Relaxed structures from a DFT study of these cases:
- Sb in place of one Rh atom in the top plane of the Rh(110) surface
- Sb in place of one Rh atom 1.2 Å below the Rh(110) surface
- Sb in place of one Rh atom 4.0 Å below the Rh(110) surface
- Sb in place of one Rh atom 5.2 Å below the Rh(110) surface

They can include metastable forms, forms that only their symmetry keeps from distorting, and reference structures, such as a clean host or a free molecule. Many lattices were held, and may come from another functional. Learned potentials proposed many of the starting structures, and made any amorphous part.

A slab (47 Rh and 1 Sb atoms), relaxed in rev-vdW-DF2 with the first 12 atoms held:
48
Lattice="8.0755 0 0 -2.6918 7.6136 0 0 0 22.9" pbc="T T F"
Rh 5.832 0.634 5.5
Rh 1.346 1.903 5.5
Rh 4.935 3.172 5.5
Rh 0.449 4.441 5.5
Rh 4.038 5.71 5.5
Rh -0.449 6.979 5.5
Rh 0 0 6.846
Rh 3.589 1.269 6.846
Rh -0.897 2.538 6.846
Rh 2.692 3.807 6.846
Rh -1.794 5.076 6.846
Rh 1.794 6.345 6.846
Rh 5.831 0.633 8.138
Rh 1.347 1.905 8.138
Rh 4.935 3.171 8.136
Rh 0.452 4.442 8.139
Rh 4.034 5.71 8.139
Rh -0.448 6.981 8.136
Rh 3.589 1.269 9.527
Rh 7.176 2.54 9.534
Rh 2.695 3.809 9.536
Rh -1.795 5.076 9.515
Rh 1.791 6.342 9.536
Rh -2.69 7.612 9.534
Rh 5.835 0.634 10.815
Rh 1.343 1.904 10.815
Rh 4.933 3.172 10.819
Rh 0.446 4.439 10.815
Rh 4.04 5.713 10.815
Rh -0.447 6.98 10.819
Rh 3.589 1.269 12.163
Rh -0.899 2.54 12.183
Rh 2.708 3.807 12.175
Rh -1.795 5.076 12.163
Rh 1.778 6.344 12.175
Rh -2.691 7.611 12.183
Rh 5.827 0.636 13.559
Rh 1.352 1.901 13.559
Rh 4.933 3.169 13.563
Rh 0.453 4.441 13.551
Rh 4.033 5.71 13.551
Rh -0.447 6.983 13.563
Rh 8.062 0.024 14.798
Rh 3.589 1.269 14.774
Rh -0.884 2.514 14.798
Rh 2.677 3.799 14.77
Rh 1.809 6.352 14.77
Sb -1.795 5.076 15.034

A slab (47 Rh and 1 Sb atoms), relaxed in rev-vdW-DF2 with the first 12 atoms held:
48
Lattice="8.0755 0 0 -2.6918 7.6136 0 0 0 22.9" pbc="T T F"
Rh 5.832 0.634 5.5
Rh 1.346 1.903 5.5
Rh 4.935 3.172 5.5
Rh 0.449 4.441 5.5
Rh 4.038 5.71 5.5
Rh -0.449 6.979 5.5
Rh 0 0 6.846
Rh 3.589 1.269 6.846
Rh -0.897 2.538 6.846
Rh 2.692 3.807 6.846
Rh -1.794 5.076 6.846
Rh 1.794 6.345 6.846
Rh 5.831 0.636 8.138
Rh 1.347 1.904 8.135
Rh 4.935 3.172 8.131
Rh 0.448 4.441 8.135
Rh 4.039 5.709 8.138
Rh -0.449 6.979 8.131
Rh 8.074 0 9.53
Rh 3.587 1.271 9.538
Rh 7.173 2.537 9.534
Rh 2.697 3.808 9.534
Rh -1.793 5.074 9.538
Rh 1.796 6.345 9.53
Rh 5.832 0.634 10.819
Rh 1.346 1.903 10.803
Rh 4.935 3.172 10.832
Rh 0.448 4.442 10.803
Rh 4.038 5.711 10.819
Rh -0.449 6.979 10.804
Rh 3.59 1.264 12.181
Rh -0.885 2.534 12.181
Rh 2.68 3.811 12.181
Rh -1.795 5.081 12.182
Rh 1.799 6.347 12.175
Rh 5.379 7.612 12.175
Rh 1.363 1.894 13.517
Rh 0.432 4.451 13.517
Rh -0.449 6.979 13.505
Rh 5.845 0.608 13.591
Rh 4.025 5.737 13.591
Sb 4.935 3.173 13.823
Rh 0.026 0.008 14.766
Rh 3.496 1.207 14.839
Rh -0.777 2.55 14.835
Rh 2.571 3.795 14.835
Rh -1.702 5.138 14.839
Rh 1.768 6.337 14.766

A slab (47 Rh and 1 Sb atoms), relaxed in rev-vdW-DF2 with the first 12 atoms held:
48
Lattice="8.0755 0 0 -2.6918 7.6136 0 0 0 22.9" pbc="T T F"
Rh 5.832 0.634 5.5
Rh 1.346 1.903 5.5
Rh 4.935 3.172 5.5
Rh 0.449 4.441 5.5
Rh 4.038 5.71 5.5
Rh -0.449 6.979 5.5
Rh 0 0 6.846
Rh 3.589 1.269 6.846
Rh -0.897 2.538 6.846
Rh 2.692 3.807 6.846
Rh -1.794 5.076 6.846
Rh 1.794 6.345 6.846
Rh 5.832 0.635 8.143
Rh 1.346 1.904 8.138
Rh 4.935 3.172 8.131
Rh 0.448 4.441 8.138
Rh 4.038 5.71 8.143
Rh -0.449 6.979 8.135
Rh -0.001 0.001 9.531
Rh 3.578 1.267 9.542
Rh 7.174 2.538 9.535
Rh 2.696 3.807 9.535
Rh -1.783 5.077 9.542
Rh 1.796 6.344 9.531
Rh 5.829 0.64 10.822
Rh 1.342 1.907 10.813
Rh 4.935 3.172 10.834
Rh 0.453 4.437 10.813
Rh 4.041 5.705 10.822
Rh -0.448 6.979 10.815
Rh 3.632 1.304 12.179
Rh 7.145 2.543 12.184
Rh 2.725 3.801 12.184
Rh 6.238 5.04 12.179
Rh 1.797 6.347 12.171
Rh 5.381 7.611 12.171
Rh 1.374 1.893 13.51
Rh 0.421 4.451 13.511
Rh -0.449 6.978 13.501
Rh 5.837 0.638 13.578
Rh 4.034 5.705 13.578
Rh 0.015 0.003 14.748
Rh 1.781 6.34 14.748
Rh 3.536 1.241 14.763
Rh -0.828 2.55 14.763
Rh 2.625 3.794 14.763
Rh -1.743 5.101 14.763
Sb 4.936 3.167 15.735

A slab (47 Rh and 1 Sb atoms), relaxed in rev-vdW-DF2 with the first 12 atoms held:
48
Lattice="8.0755 0 0 -2.6918 7.6136 0 0 0 22.9" pbc="T T F"
Rh 5.832 0.634 5.5
Rh 1.346 1.903 5.5
Rh 4.935 3.172 5.5
Rh 0.449 4.441 5.5
Rh 4.038 5.71 5.5
Rh -0.449 6.979 5.5
Rh 0 0 6.846
Rh 3.589 1.269 6.846
Rh -0.897 2.538 6.846
Rh 2.692 3.807 6.846
Rh -1.794 5.076 6.846
Rh 1.794 6.345 6.846
Rh 5.835 0.63 8.147
Rh 1.359 1.901 8.132
Rh 4.935 3.172 8.105
Rh 0.436 4.443 8.133
Rh 4.035 5.715 8.147
Rh -0.449 6.979 8.129
Rh 3.577 1.251 9.531
Rh -0.87 2.534 9.532
Rh 2.665 3.81 9.532
Rh -1.783 5.094 9.531
Rh 0.008 0.002 9.55
Rh 1.787 6.342 9.55
Rh 5.84 0.615 10.839
Rh 1.351 1.898 10.834
Rh 0.444 4.446 10.834
Rh 4.03 5.729 10.839
Rh -0.449 6.979 10.838
Sb 4.935 3.172 10.889
Rh 0.01 0.005 12.207
Rh 3.562 1.239 12.237
Rh -0.851 2.534 12.238
Rh 2.645 3.811 12.238
Rh -1.768 5.106 12.237
Rh 1.785 6.339 12.207
Rh 5.832 0.634 13.597
Rh 1.362 1.898 13.628
Rh 0.432 4.446 13.628
Rh 4.037 5.711 13.597
Rh -0.449 6.979 13.642
Rh 4.935 3.172 13.653
Rh 3.586 1.258 14.829
Rh -0.891 2.525 14.827
Rh 2.686 3.819 14.827
Rh -1.791 5.086 14.828
Rh 1.807 6.347 14.803
Rh 5.371 7.611 14.803

A slab (47 Rh and 1 Sb atoms), relaxed in rev-vdW-DF2 with the first 12 atoms held:
48
Lattice="8.0755 0 0 -2.6918 7.6136 0 0 0 22.9" pbc="T T F"
Rh 5.832 0.634 5.5
Rh 1.346 1.903 5.5
Rh 4.935 3.172 5.5
Rh 0.449 4.441 5.5
Rh 4.038 5.71 5.5
Rh -0.449 6.979 5.5
Rh 0 0 6.846
Rh 3.589 1.269 6.846
Rh -0.897 2.538 6.846
Rh 2.692 3.807 6.846
Rh -1.794 5.076 6.846
Rh 1.794 6.345 6.846
Rh 1.324 1.872 8.132
Rh 4.976 3.164 8.132
Rh 0.408 4.45 8.132
Rh 4.06 5.741 8.132
Rh 5.836 0.637 8.15
Rh -0.453 6.976 8.15
Sb 2.692 3.807 9.543
Rh 0 0 9.562
Rh 3.595 1.251 9.557
Rh -0.893 2.534 9.565
Rh 6.276 5.08 9.565
Rh 1.788 6.363 9.557
Rh 5.838 0.637 10.844
Rh -0.454 6.977 10.844
Rh 1.334 1.883 10.867
Rh 4.962 3.165 10.871
Rh 0.421 4.449 10.871
Rh 4.049 5.731 10.867
Rh 0 0 12.24
Rh 3.592 1.268 12.215
Rh -0.883 2.538 12.233
Rh 6.267 5.076 12.233
Rh 1.791 6.346 12.215
Rh 2.692 3.807 12.287
Rh 5.831 0.635 13.606
Rh 1.341 1.9 13.598
Rh 4.938 3.171 13.625
Rh 0.446 4.443 13.625
Rh 4.042 5.714 13.598
Rh -0.447 6.979 13.606
Rh 0 0 14.825
Rh 3.587 1.269 14.808
Rh -0.897 2.538 14.816
Rh -1.795 5.076 14.816
Rh 1.797 6.345 14.808
Rh 2.692 3.807 14.857
